Relaxed point defects in KRhS2 (R-3m)

Each is one defect in a periodic cell, named by the atoms that it adds and removes. Nearby atoms may have rearranged, and its site needn't be the most stable one. Unless it was free, the lattice is the bulk crystal's, which may come from another functional.

One S vacancy (K12Rh12S23, charge +2), loosely relaxed in r2SCAN+rVV10:
47
Lattice="-7.3366 2.1179 -6.7456 -1.8341 -7.4126 -6.7456 -9.1707 1.0589 6.7456" pbc="T T T"
S -10.976 -4.244 -11.195
Rh -9.163 -3.154 -10.176
S -5.527 -5.294 -8.988
S -10.989 -2.118 -8.991
S -7.348 -2.135 -8.986
K -14.69 -4.23 -6.761
K -10.974 -4.232 -6.757
K -3.677 -4.26 -6.749
K -7.359 -4.244 -6.742
K -5.533 -1.051 -6.746
K -9.157 -1.034 -6.731
S -7.319 -6.351 -4.511
S -16.525 -3.186 -4.471
S -12.833 -3.169 -4.524
S -9.162 -3.164 -4.507
S -5.502 -3.176 -4.517
S -7.337 0.033 -4.452
S -10.994 0.007 -4.449
Rh -12.846 -5.305 -3.398
Rh -9.166 -5.293 -3.384
Rh -5.494 -5.293 -3.373
Rh -14.674 -2.116 -3.395
Rh -11.016 -2.11 -3.374
Rh -7.331 -2.111 -3.374
Rh -3.648 -2.105 -3.391
Rh -12.839 1.046 -3.375
Rh -9.194 1.052 -3.422
Rh -5.483 1.053 -3.43
S -11.02 -4.243 -2.259
S -7.342 -4.239 -2.248
S -12.861 -1.07 -2.23
S -1.828 -1.056 -2.243
S -9.167 -1.039 -2.228
S -5.496 -1.045 -2.246
S -10.991 2.115 -2.225
K -10.999 -6.346 0.003
K -9.173 -3.193 -0.019
K -5.484 -3.173 -0.024
K -11.043 -0.017 0.006
K -7.316 0.025 -0.012
K -3.639 0.003 0.013
S -7.327 -2.116 2.218
S -9.163 1.066 2.215
S -11 -2.132 2.279
S -12.852 1.071 2.279
Rh -9.181 -1.057 3.347
S -7.349 -0.009 4.487

One S vacancy (K12Rh12S23, charge -2), loosely relaxed in r2SCAN+rVV10:
47
Lattice="-7.3366 2.1179 -6.7456 -1.8341 -7.4126 -6.7456 -9.1707 1.0589 6.7456" pbc="T T T"
K -9.174 -5.293 -13.473
S -10.955 -4.278 -11.177
Rh -9.218 -3.212 -10.064
S -5.495 -5.311 -8.96
S -7.348 -2.1 -8.963
K -7.411 -4.271 -6.866
K -10.95 -4.249 -6.843
K -3.634 -4.256 -6.69
K -14.725 -4.213 -6.684
K -9.154 -1.03 -6.731
K -5.503 -1.022 -6.696
S -5.506 -3.176 -4.571
S -7.335 -6.351 -4.55
S -12.832 -3.181 -4.539
S -9.169 -3.174 -4.548
S -11.017 -0.006 -4.509
S -16.594 -3.229 -4.425
S -7.349 0.061 -4.431
Rh -12.842 -5.291 -3.38
Rh -9.168 -5.292 -3.39
Rh -5.498 -5.287 -3.384
Rh -14.696 -2.13 -3.376
Rh -11.005 -2.117 -3.376
Rh -7.331 -2.119 -3.382
Rh -3.662 -2.112 -3.397
Rh -12.841 1.06 -3.375
Rh -9.164 1.063 -3.353
Rh -5.554 1.035 -3.318
S -11.005 -4.239 -2.225
S -7.325 -4.229 -2.221
S -3.678 -4.209 -2.24
S -12.858 -1.07 -2.232
S -9.155 -1.104 -2.206
S -5.484 -1.082 -2.235
S -1.838 -1.056 -2.236
S -14.676 2.123 -2.224
S -11.036 2.157 -2.208
K -10.959 0.03 -0.118
K -7.327 0.05 -0.092
K -5.505 -3.18 -0.008
K -3.635 0.004 0.019
K -9.18 -3.235 0.065
S -10.974 -2 2.148
S -7.338 -2.11 2.209
S -12.731 1.032 2.152
S -9.151 1.074 2.191
Rh -9.17 -1.056 3.367

One K vacancy (K11Rh12S24, charge -1), relaxed in r2SCAN+rVV10:
47
Lattice="-7.3366 2.1179 -6.7456 -1.8341 -7.4126 -6.7456 -9.1707 1.0589 6.7456" pbc="T T T"
S -10.958 -4.262 -11.225
Rh -9.166 -3.178 -10.089
S -5.484 -5.3 -8.979
S -10.996 -2.097 -8.96
S -7.326 -2.103 -8.979
S -9.17 -5.296 -8.929
K -14.825 -4.23 -6.755
K -11.018 -4.204 -6.753
K -7.3 -4.22 -6.755
K -9.093 -0.922 -6.754
S -7.293 -6.364 -4.553
S -9.156 -3.138 -4.55
S -16.545 -3.202 -4.493
S -12.854 -3.17 -4.548
S -5.471 -3.161 -4.539
S -10.997 0.003 -4.5
S -7.335 0.05 -4.481
Rh -12.83 -5.293 -3.416
Rh -9.157 -5.291 -3.435
Rh -5.476 -5.296 -3.382
Rh -14.69 -2.132 -3.389
Rh -11.01 -2.136 -3.38
Rh -7.321 -2.096 -3.382
Rh -3.642 -2.104 -3.373
Rh -12.856 1.064 -3.38
Rh -9.174 1.054 -3.326
Rh -5.501 1.058 -3.344
S -10.995 -4.284 -2.282
S -7.336 -4.236 -2.262
S -1.785 -1.034 -2.27
S -12.862 -1.073 -2.224
S -9.175 -1.099 -2.209
S -5.477 -1.065 -2.213
S -11.037 2.131 -2.21
K -12.766 -3.291 -0.01
K -9.239 -3.313 -0.007
K -5.498 -3.178 -0.009
K -11.03 -0.016 -0.008
K -7.314 -0.028 -0.009
K -3.505 -0.005 -0.006
K -14.735 0.118 -0.006
S -11.003 -2.13 2.218
S -7.334 -2.138 2.198
S -12.847 1.065 2.218
S -9.162 1.062 2.167
Rh -9.162 -1.056 3.328
S -7.372 0.027 4.465

One Rh vacancy (K12Rh11S24, charge -3), relaxed in r2SCAN+rVV10:
47
Lattice="-7.3366 2.1179 -6.7456 -1.8341 -7.4126 -6.7456 -9.1707 1.0589 6.7456" pbc="T T T"
S -10.975 -4.256 -11.277
Rh -9.166 -3.186 -10.121
S -5.528 -5.284 -8.965
S -7.334 -2.156 -8.964
S -10.981 -2.127 -8.953
S -9.162 -5.295 -8.942
K -14.698 -4.227 -6.838
K -9.124 -0.973 -6.809
K -10.978 -4.253 -6.658
K -3.769 -4.233 -6.692
K -5.546 -1.157 -6.69
K -12.741 -1.009 -6.68
K -7.388 -4.272 -6.626
S -7.195 -6.435 -4.604
S -16.514 -3.186 -4.556
S -9.164 -3.018 -4.604
S -12.845 -3.177 -4.531
S -5.512 -3.187 -4.475
S -10.964 0.019 -4.524
S -7.334 0.028 -4.533
Rh -12.851 -5.294 -3.39
Rh -5.487 -5.306 -3.362
Rh -14.682 -2.129 -3.393
Rh -11.008 -2.112 -3.377
Rh -7.334 -2.106 -3.362
Rh -3.667 -2.122 -3.376
Rh -12.832 1.046 -3.376
Rh -9.159 1.059 -3.359
Rh -5.504 1.06 -3.375
S -1.822 -1.058 -2.277
S -12.877 -1.087 -2.228
S -9.169 -1.054 -2.22
S -5.492 -1.041 -2.207
S -10.994 2.109 -2.221
S -11.144 -4.162 -2.149
S -7.2 -4.161 -2.127
S -14.676 1.949 -2.148
K -10.951 -6.327 -0.127
K -9.173 -3.204 -0.091
K -11.1 -0.057 -0.072
K -3.564 -0.011 -0.06
K -7.33 0.015 0.083
S -9.304 0.974 2.121
S -11.013 -2.144 2.201
S -7.335 -2.132 2.215
S -12.86 1.059 2.201
Rh -9.171 -1.08 3.356

One interstitial S atom (K12Rh12S25, charge -2), loosely relaxed in r2SCAN+rVV10:
49
Lattice="-7.3366 2.1179 -6.7456 -1.8341 -7.4126 -6.7456 -9.1707 1.0589 6.7456" pbc="T T T"
Rh -9.091 -3.196 -10.019
S -5.558 -5.328 -8.926
S -9.261 -5.313 -8.829
S -7.184 -2.082 -8.772
K -12.785 -1.074 -6.755
K -9.137 -1.033 -6.751
K -7.375 -4.258 -6.746
K -18.317 -4.218 -6.73
K -14.656 -4.158 -6.705
K -11.013 -4.124 -6.708
S -7.328 -6.333 -4.56
S -3.636 -6.298 -4.559
S -12.858 -3.176 -4.49
S -9.165 -3.138 -4.536
S -5.628 -3.089 -4.529
S -14.559 -0.028 -4.501
S -10.99 0.02 -4.526
S -7.341 0.045 -4.505
S -16.48 -3.174 -4.44
Rh -5.507 -5.228 -3.462
Rh -9.141 -5.271 -3.392
Rh -11 -2.102 -3.376
Rh -12.803 1.113 -3.354
Rh -9.168 1.127 -3.379
Rh -12.863 -5.299 -3.335
Rh -14.652 -2.11 -3.309
Rh -7.392 -2.066 -3.34
Rh -3.875 -1.921 -3.303
Rh -5.576 1.109 -3.283
S -7.286 -4.231 -2.267
S -3.655 -4.148 -2.279
S -10.995 2.281 -2.282
S -10.97 -4.243 -2.238
S -1.851 -1.083 -2.206
S -12.8 -1.024 -2.202
S -9.184 -0.98 -2.221
S -14.588 2.21 -2.164
S -5.664 -0.983 -2.053
K -9.021 -3.18 -0.251
K -10.87 0.341 -0.259
K -12.92 -3.333 -0.191
K -3.673 -0.032 0.015
K -7.419 -0.005 0.149
K -14.532 0.059 0.06
S -11.909 -1.416 1.638
S -10.332 -2.461 2.233
S -9.203 1.049 2.257
S -12.939 1.212 2.299
Rh -9.008 -1.07 3.484

One interstitial K atom (K13Rh12S24, charge +1), relaxed in r2SCAN+rVV10:
49
Lattice="-7.3366 2.1179 -6.7456 -1.8341 -7.4126 -6.7456 -9.1707 1.0589 6.7456" pbc="T T T"
S -11.015 -4.29 -11.207
Rh -9.189 -3.208 -10.088
S -5.552 -5.297 -9
S -7.362 -2.162 -8.997
S -9.205 -5.317 -8.931
S -11.021 -2.133 -8.95
K -3.692 -4.759 -6.865
K -5.963 -0.817 -6.862
K -18.31 -4.216 -6.721
K -14.687 -4.221 -6.722
K -10.973 -4.172 -6.712
K -7.328 -4.232 -6.738
K -12.869 -1.073 -6.726
K -9.24 -1.071 -6.735
S -7.315 -6.329 -4.53
S -16.543 -3.197 -4.508
S -12.842 -3.199 -4.523
S -9.137 -3.173 -4.528
S -5.492 -3.171 -4.485
S -11.003 0.002 -4.521
S -7.389 0.017 -4.464
Rh -9.136 -5.277 -3.376
Rh -5.505 -5.29 -3.368
Rh -14.696 -2.132 -3.416
Rh -10.997 -2.128 -3.416
Rh -7.334 -2.122 -3.369
Rh -12.845 1.07 -3.415
Rh -12.825 -5.283 -3.332
Rh -3.66 -2.115 -3.284
Rh -9.202 1.039 -3.322
Rh -5.538 1.057 -3.346
S -10.956 -4.227 -2.254
S -12.857 -1.07 -2.342
S -7.326 -4.23 -2.224
S -9.159 -1.123 -2.249
S -5.522 -1.066 -2.206
S -1.809 -1.047 -2.169
S -11.053 2.158 -2.249
K -10.471 0.308 -0.141
K -9.167 -3.192 0.024
K -3.711 -0.056 0.007
K -7.262 -0.013 0.032
K -12.762 -1.019 0.459
S -7.356 -2.111 2.223
S -10.968 -2.139 2.309
S -12.837 1.099 2.305
S -9.13 1.079 2.299
Rh -9.15 -1.057 3.415
S -7.303 0.037 4.494

One interstitial Rh atom (K12Rh13S24, charge +3), loosely relaxed in r2SCAN+rVV10:
49
Lattice="-7.3366 2.1179 -6.7456 -1.8341 -7.4126 -6.7456 -9.1707 1.0589 6.7456" pbc="T T T"
K -9.152 -5.289 -13.468
Rh -9.187 -3.2 -10.003
S -9.188 -5.309 -8.998
S -5.526 -5.266 -8.921
S -7.319 -2.158 -8.927
K -14.651 -4.167 -6.77
K -11.04 -4.138 -6.814
K -7.36 -4.249 -6.691
K -3.68 -4.216 -6.747
K -12.856 -1.059 -6.702
K -9.155 -1.088 -6.681
S -7.376 -6.353 -4.501
S -3.643 -6.328 -4.492
S -16.546 -3.206 -4.459
S -9.182 -3.221 -4.494
S -5.49 -3.172 -4.539
S -12.85 -3.145 -4.486
S -14.658 -0.017 -4.476
S -10.987 0.004 -4.51
S -7.298 -0.001 -4.49
Rh -5.516 -5.278 -3.404
Rh -14.702 -2.139 -3.374
Rh -11.004 -2.118 -3.384
Rh -7.325 -2.148 -3.399
Rh -12.83 1.053 -3.386
Rh -9.15 1.064 -3.376
Rh -9.193 -5.326 -3.288
Rh -12.861 -5.165 -3.31
Rh -3.742 -2.153 -3.305
Rh -5.529 1.048 -3.255
S -7.347 -4.251 -2.287
S -12.891 -1.093 -2.295
S -9.114 -1.106 -2.306
S -11.01 2.184 -2.309
S -11.005 -4.196 -2.185
S -3.726 -4.233 -2.224
S -5.543 -1.105 -2.209
S -14.626 2.082 -2.182
S -1.846 -1.06 -2.111
K -10.998 0.005 -0.544
K -9.098 -3.197 -0.03
K -14.65 -0.029 0.005
K -7.338 -0.045 -0.02
K -3.689 0.023 0.061
S -9.12 1.211 2.059
S -10.928 -2.212 2.157
Rh -10.968 -0.002 2.174
S -12.863 1.159 2.16
Rh -9.064 -1.153 3.472

One interstitial Rh atom (K12Rh13S24, charge +1), loosely relaxed in r2SCAN+rVV10:
49
Lattice="-7.3366 2.1179 -6.7456 -1.8341 -7.4126 -6.7456 -9.1707 1.0589 6.7456" pbc="T T T"
Rh -9.135 -3.255 -10.004
S -9.198 -5.36 -8.965
S -5.528 -5.338 -8.905
S -7.288 -2.348 -8.792
K -11.043 -4.033 -6.955
K -14.671 -4.22 -6.772
K -18.322 -4.226 -6.743
K -3.695 -4.223 -6.746
K -9.156 -1.087 -6.71
K -7.372 -4.359 -6.634
S -10.974 -5.845 -4.723
S -5.491 -3.15 -4.555
S -7.372 -6.386 -4.496
S -3.63 -6.342 -4.52
S -16.526 -3.216 -4.474
S -9.164 -3.174 -4.508
S -12.849 -3.122 -4.518
S -11.019 -0.002 -4.522
S -7.324 0.006 -4.526
S -14.738 -0.058 -4.449
Rh -5.499 -5.276 -3.433
Rh -10.999 -2.105 -3.38
Rh -7.32 -2.122 -3.405
Rh -3.666 -2.103 -3.392
Rh -12.872 1.041 -3.373
Rh -9.174 1.054 -3.395
Rh -9.186 -5.309 -3.346
Rh -12.824 -5.149 -3.341
Rh -14.695 -2.183 -3.348
Rh -5.524 1.042 -3.342
S -3.702 -4.177 -2.266
S -12.9 -1.107 -2.274
S -9.116 -1.091 -2.285
S -11.027 2.185 -2.326
S -10.991 -4.181 -2.186
S -7.31 -4.237 -2.246
S -5.513 -1.074 -2.224
S -14.714 2.086 -2.225
S -1.833 -1.086 -2.131
K -11.035 0.039 -0.534
K -9.134 -3.189 -0.007
K -5.543 -3.127 0.033
K -14.644 0.018 0.008
K -7.421 -0.045 0.086
K -3.685 -0.006 0.055
S -10.988 -2.203 2.239
Rh -10.676 0.015 2.151
S -12.814 1.125 2.213
Rh -9.183 -1.328 3.671

Rh in place of one K atom (K11Rh13S24, charge +2), loosely relaxed in r2SCAN+rVV10:
48
Lattice="-7.3366 2.1179 -6.7456 -1.8341 -7.4126 -6.7456 -9.1707 1.0589 6.7456" pbc="T T T"
S -10.96 -4.264 -11.185
Rh -9.174 -3.186 -10.05
S -5.467 -5.305 -8.954
S -7.332 -2.084 -8.951
S -9.184 -5.301 -8.925
S -11.015 -2.105 -8.936
K -11.02 -4.173 -6.75
K -7.306 -4.227 -6.764
K -3.601 -4.351 -6.692
K -14.822 -4.228 -6.7
K -9.099 -0.926 -6.72
K -5.57 -0.948 -6.693
S -7.27 -6.36 -4.526
S -12.881 -3.158 -4.508
S -5.494 -3.17 -4.5
S -9.143 -3.119 -4.529
S -14.676 -0.043 -4.51
S -10.999 0.006 -4.47
S -16.548 -3.199 -4.429
S -7.337 0.055 -4.44
Rh -12.821 -5.307 -3.397
Rh -9.18 -5.301 -3.424
Rh -7.336 -2.099 -3.352
Rh -5.484 -5.301 -3.349
Rh -14.695 -2.127 -3.349
Rh -11.009 -2.057 -3.336
Rh -3.72 -2.147 -3.336
Rh -12.789 1.025 -3.331
Rh -9.176 1.056 -3.293
Rh -5.511 1.063 -3.302
S -10.993 -4.203 -2.365
S -1.841 -1.064 -2.311
S -7.368 -4.253 -2.241
S -12.861 -1.074 -2.182
S -9.165 -1.089 -2.179
S -5.499 -1.075 -2.191
S -11.028 2.138 -2.178
K -9.241 -3.31 0.044
K -5.535 -3.195 -0.009
K -11.055 -0.026 0.003
K -7.291 -0.039 -0.004
K -3.519 -0.001 0.026
S -9.173 1.058 2.102
S -11.011 -2.152 2.261
S -12.874 1.072 2.26
Rh -9.17 -1.037 3.349
S -7.305 -0.007 4.384
Rh -9.132 1.083 5.052
